Relaxed crystal structures

InAsTe3 (R3m), relaxed in rev-vdW-DF2:
{"group": "R3m", "cell": {"a": 4.216, "c": 28.721}, "sites": [["As", "3a", 0, 0, 0], ["In", "3a", 0, 0, 0.2022], ["Te", "3a", 0, 0, 0.386], ["Te", "3a", 0, 0, 0.6023], ["Te", "3a", 0, 0, 0.8132]]}

GeSiTe3 (P-31m), relaxed in rev-vdW-DF2:
{"group": "P-31m", "cell": {"a": 6.923, "c": 6.953}, "sites": [["Ge", "2c", "1/3", "2/3", 0], ["Si", "2e", 0, 0, 0.1673], ["Te", "6k", 0.3499, 0, 0.2755]]}

GeSiTe3 (R3), relaxed in rev-vdW-DF2:
{"group": "R3", "cell": {"a": 7.054, "c": 22.804}, "sites": [["Ge", "3a", 0, 0, 0.278], ["Ge", "3a", 0, 0, 0.3859], ["Si", "3a", 0, 0, 0.6103], ["Si", "3a", 0, 0, 0.7134], ["Te", "9b", 0.3243, 0.0144, 0.0912], ["Te", "9b", 0.6846, 0.0078, 0.9018]]}

LuBiTe3 (R3m), relaxed in rev-vdW-DF2:
{"group": "R3m", "cell": {"a": 4.324, "c": 31.091}, "sites": [["Lu", "3a", 0, 0, 0], ["Bi", "3a", 0, 0, 0.2018], ["Te", "3a", 0, 0, 0.3846], ["Te", "3a", 0, 0, 0.6069], ["Te", "3a", 0, 0, 0.8128]]}

Sn2Te3 (R-3), relaxed in rev-vdW-DF2:
{"group": "R-3", "cell": {"a": 7.479, "c": 23.437}, "sites": [["Sn", "6c", 0, 0, 0.2736], ["Sn", "6c", 0, 0, 0.3965], ["Te", "18f", 0.3018, 0.0033, 0.1063]]}
